Relaxed structures: Fm-3m CaF2(110) on R-3m KLaO2(10-14)

4 cells of CaF2(110) on 3 of KLaO2(10-14), with [1-10] along [20-2-1]; the film is strained by +2.4% and −2.2% in the plane and +0.4% along its normal. The learned potential PET-MAD placed the film on the substrate, for up to three pairs of terminations. DFT then relaxed up to 6 Å on each side of the interface, with the rest of the substrate held and the rest of the film rigid, and the same atoms of each slab alone.

The interface (40 Ca, 80 F, 21 K, 21 La and 42 O atoms), relaxed in r2SCAN+rVV10:
204
Lattice="0 7.5034 0 -11.1099 0 0 0 0 50.4" pbc="T T F"
K -11.106 4.115 7.311
K -7.402 4.115 7.311
K -3.699 4.115 7.311
O -9.26 6.309 7.406
O -5.557 6.309 7.406
O -1.853 6.309 7.406
La -7.407 0.26 7.471
La -3.704 0.26 7.471
La -0.001 0.26 7.471
O -9.259 1.926 7.656
O -5.556 1.926 7.656
O -1.853 1.926 7.656
O -11.108 0.546 9.806
O -7.404 0.546 9.806
O -3.701 0.546 9.806
La -9.261 2.17 10.011
La -5.558 2.17 10.011
La -1.855 2.17 10.011
K -9.257 5.883 10.072
K -5.553 5.883 10.072
K -1.85 5.883 10.072
O -7.408 3.742 10.252
O -3.704 3.742 10.252
O -0.001 3.742 10.252
O -9.258 2.35 12.486
O -5.555 2.35 12.486
O -1.852 2.35 12.486
K -7.407 0.192 12.682
K -3.703 0.192 12.682
K 0 0.192 12.682
La -7.407 3.944 12.682
La -3.703 3.944 12.682
La 0 3.944 12.682
O -9.258 5.538 12.877
O -5.555 5.538 12.877
O -1.852 5.538 12.877
O -7.407 4.178 15.122
O -3.703 4.178 15.122
O 0 4.178 15.122
K -9.258 2.02 15.317
K -5.555 2.02 15.317
K -1.852 2.02 15.317
La -9.258 5.772 15.317
La -5.555 5.772 15.317
La -1.852 5.772 15.317
O -7.407 7.366 15.512
O -3.703 7.366 15.512
O 0 7.366 15.512
O -9.258 6.005 17.757
O -5.555 6.005 17.757
O -1.852 6.005 17.757
La -7.407 0.096 17.953
La -3.703 0.096 17.953
La 0 0.096 17.953
K -7.407 3.848 17.953
K -3.703 3.848 17.953
K 0 3.848 17.953
O -9.258 1.69 18.148
O -5.555 1.69 18.148
O -1.852 1.69 18.148
O -11.108 0.296 20.416
O -7.423 0.31 20.379
O -3.683 0.31 20.379
K -5.552 5.64 20.416
La -5.555 1.908 20.525
La -9.276 1.862 20.678
La -1.835 1.863 20.678
O -7.473 3.48 20.711
O -3.635 3.481 20.712
K -9.305 5.647 20.657
K -1.797 5.647 20.659
O 0.001 3.447 21.064
O -5.553 2.165 22.853
O -5.554 5.276 22.958
La -7.334 3.797 23.072
La -3.775 3.799 23.072
K -7.226 7.432 23.109
K -3.88 7.432 23.109
O -9.145 2.092 23.253
O -1.961 2.093 23.254
La 0.001 3.712 23.504
O -9.195 5.264 23.523
O -1.913 5.264 23.523
K -11.106 7.41 23.532
F -7.103 3.65 25.587
F -4.002 3.651 25.588
F -7.091 7.415 25.642
F -4.013 7.414 25.642
Ca -8.479 1.763 25.763
Ca -2.625 1.763 25.761
F -9.814 3.617 25.79
F -1.29 3.617 25.79
Ca -8.52 5.564 25.773
Ca -2.584 5.564 25.774
F -9.777 7.441 25.768
F -1.326 7.441 25.768
Ca -5.551 3.657 27.501
Ca -5.551 7.401 27.46
F -6.956 1.794 27.564
F -4.148 1.794 27.564
F -6.958 5.512 27.568
F -4.145 5.512 27.569
F -9.718 1.776 27.7
F -1.385 1.776 27.699
Ca -11.107 3.641 27.72
F -9.741 5.527 27.692
F -1.362 5.527 27.693
Ca -11.107 7.414 27.681
F -6.908 3.651 29.517
F -4.194 3.65 29.516
F -6.91 7.401 29.505
F -4.193 7.401 29.505
Ca -8.294 1.771 29.557
Ca -2.808 1.771 29.557
F -9.702 3.651 29.583
F -1.4 3.65 29.583
Ca -8.297 5.528 29.556
Ca -2.806 5.528 29.556
F -9.707 7.4 29.574
F -1.396 7.4 29.575
F -9.706 1.771 31.47
F -6.953 1.771 31.471
F -4.151 1.771 31.47
F -1.398 1.771 31.471
Ca -11.107 3.648 31.471
Ca -5.552 3.648 31.471
F -9.706 5.523 31.47
F -6.953 5.523 31.471
F -4.151 5.523 31.47
F -1.398 5.523 31.471
Ca -11.107 7.399 31.471
Ca -5.552 7.399 31.471
Ca -8.329 1.772 33.398
Ca -2.774 1.772 33.398
F -9.73 3.647 33.398
F -6.928 3.647 33.397
F -4.176 3.647 33.398
F -1.373 3.647 33.397
Ca -8.329 5.524 33.398
Ca -2.774 5.524 33.398
F -9.73 7.399 33.398
F -6.928 7.399 33.397
F -4.176 7.399 33.398
F -1.373 7.399 33.397
F -9.706 1.771 35.324
F -6.953 1.771 35.324
F -4.151 1.771 35.324
F -1.398 1.771 35.324
Ca -11.107 3.648 35.325
Ca -5.552 3.648 35.325
F -9.706 5.523 35.324
F -6.953 5.523 35.324
F -4.151 5.523 35.324
F -1.398 5.523 35.324
Ca -11.107 7.399 35.325
Ca -5.552 7.399 35.325
Ca -8.329 1.772 37.251
Ca -2.774 1.772 37.251
F -9.73 3.647 37.251
F -6.928 3.647 37.251
F -4.176 3.647 37.251
F -1.373 3.647 37.251
Ca -8.329 5.524 37.251
Ca -2.774 5.524 37.251
F -9.73 7.399 37.251
F -6.928 7.399 37.251
F -4.176 7.399 37.251
F -1.373 7.399 37.251
F -9.703 1.77 39.188
F -6.952 1.77 39.188
F -4.148 1.77 39.188
F -1.397 1.77 39.188
Ca -11.106 3.647 39.152
Ca -5.551 3.647 39.152
F -9.703 5.522 39.188
F -6.952 5.522 39.188
F -4.148 5.522 39.188
F -1.397 5.522 39.188
Ca -11.106 7.399 39.152
Ca -5.551 7.399 39.152
F -9.723 3.646 41.078
F -6.94 3.645 41.08
F -4.168 3.646 41.078
F -1.385 3.645 41.08
F -9.723 7.397 41.078
F -6.94 7.397 41.08
F -4.168 7.397 41.078
F -1.385 7.397 41.08
Ca -8.33 1.77 41.193
Ca -2.775 1.77 41.193
Ca -8.33 5.521 41.193
Ca -2.775 5.521 41.193
Ca -11.107 3.645 42.851
Ca -5.552 3.645 42.851
Ca -11.107 7.397 42.851
Ca -5.552 7.397 42.851
F -9.792 1.77 43.049
F -4.237 1.77 43.049
F -9.792 5.521 43.049
F -4.237 5.521 43.049
F -6.866 1.768 43.054
F -1.311 1.768 43.054
F -6.866 5.52 43.054
F -1.311 5.52 43.054

The strained slab of Fm-3m CaF2(110) alone (40 Ca and 80 F atoms), relaxed in r2SCAN+rVV10:
120
Lattice="0 7.5034 0 -11.1099 0 0 0 0 30.72" pbc="T T F"
F -9.648 3.63 6.688
F -7.009 3.63 6.688
F -4.093 3.63 6.688
F -1.454 3.63 6.688
F -9.648 7.381 6.688
F -7.009 7.381 6.688
F -4.093 7.381 6.688
F -1.454 7.381 6.688
Ca -8.328 1.754 6.87
Ca -2.773 1.754 6.87
Ca -8.328 5.505 6.87
Ca -2.773 5.505 6.87
Ca -11.106 3.63 8.539
Ca -5.551 3.63 8.539
Ca -11.106 7.382 8.539
Ca -5.551 7.382 8.539
F -9.715 1.754 8.648
F -6.942 1.754 8.648
F -4.16 1.754 8.648
F -1.387 1.754 8.648
F -9.715 5.506 8.648
F -6.942 5.506 8.648
F -4.16 5.506 8.648
F -1.387 5.506 8.648
F -9.729 3.631 10.539
F -6.928 3.631 10.539
F -4.174 3.631 10.539
F -1.373 3.631 10.539
F -9.729 7.382 10.539
F -6.928 7.382 10.539
F -4.174 7.382 10.539
F -1.373 7.382 10.539
Ca -8.329 1.755 10.575
Ca -2.774 1.755 10.575
Ca -8.329 5.507 10.575
Ca -2.774 5.507 10.575
F -9.706 1.756 12.469
F -6.953 1.755 12.469
F -4.151 1.756 12.469
F -1.398 1.755 12.469
Ca -11.106 3.632 12.47
Ca -5.551 3.632 12.47
F -9.706 5.507 12.469
F -6.953 5.507 12.469
F -4.151 5.507 12.469
F -1.398 5.507 12.469
Ca -11.106 7.384 12.47
Ca -5.551 7.384 12.47
Ca -8.329 1.756 14.396
Ca -2.774 1.756 14.396
F -9.73 3.631 14.396
F -6.928 3.631 14.396
F -4.175 3.631 14.396
F -1.373 3.631 14.396
Ca -8.329 5.508 14.396
Ca -2.774 5.508 14.396
F -9.73 7.383 14.396
F -6.928 7.383 14.396
F -4.175 7.383 14.396
F -1.373 7.383 14.396
F -9.706 1.756 16.323
F -6.953 1.755 16.323
F -4.151 1.756 16.323
F -1.398 1.755 16.323
Ca -11.106 3.632 16.323
Ca -5.551 3.632 16.323
F -9.706 5.507 16.323
F -6.953 5.507 16.323
F -4.151 5.507 16.323
F -1.398 5.507 16.323
Ca -11.106 7.384 16.323
Ca -5.551 7.384 16.323
F -9.73 3.631 18.25
F -6.928 3.631 18.25
F -4.175 3.631 18.25
F -1.373 3.631 18.25
F -9.73 7.383 18.25
F -6.928 7.383 18.25
F -4.175 7.383 18.25
F -1.373 7.383 18.25
Ca -8.329 1.756 18.25
Ca -2.774 1.756 18.25
Ca -8.329 5.508 18.25
Ca -2.774 5.508 18.25
F -9.703 1.754 20.187
F -6.952 1.754 20.187
F -4.148 1.754 20.187
F -1.397 1.754 20.187
Ca -11.106 3.631 20.151
Ca -5.551 3.631 20.151
F -9.703 5.506 20.187
F -6.952 5.506 20.187
F -4.148 5.506 20.187
F -1.397 5.506 20.187
Ca -11.106 7.383 20.151
Ca -5.551 7.383 20.151
F -9.722 3.63 22.077
F -6.94 3.629 22.079
F -4.167 3.63 22.077
F -1.385 3.629 22.079
F -9.722 7.381 22.077
F -6.94 7.381 22.079
F -4.167 7.381 22.077
F -1.385 7.381 22.079
Ca -8.33 1.754 22.192
Ca -2.775 1.754 22.192
Ca -8.33 5.505 22.192
Ca -2.775 5.505 22.192
Ca -11.107 3.629 23.85
Ca -5.552 3.629 23.85
Ca -11.107 7.381 23.85
Ca -5.552 7.381 23.85
F -9.792 1.754 24.047
F -4.237 1.754 24.047
F -9.792 5.505 24.047
F -4.237 5.505 24.047
F -6.866 1.752 24.053
F -1.311 1.752 24.053
F -6.866 5.504 24.053
F -1.311 5.504 24.053
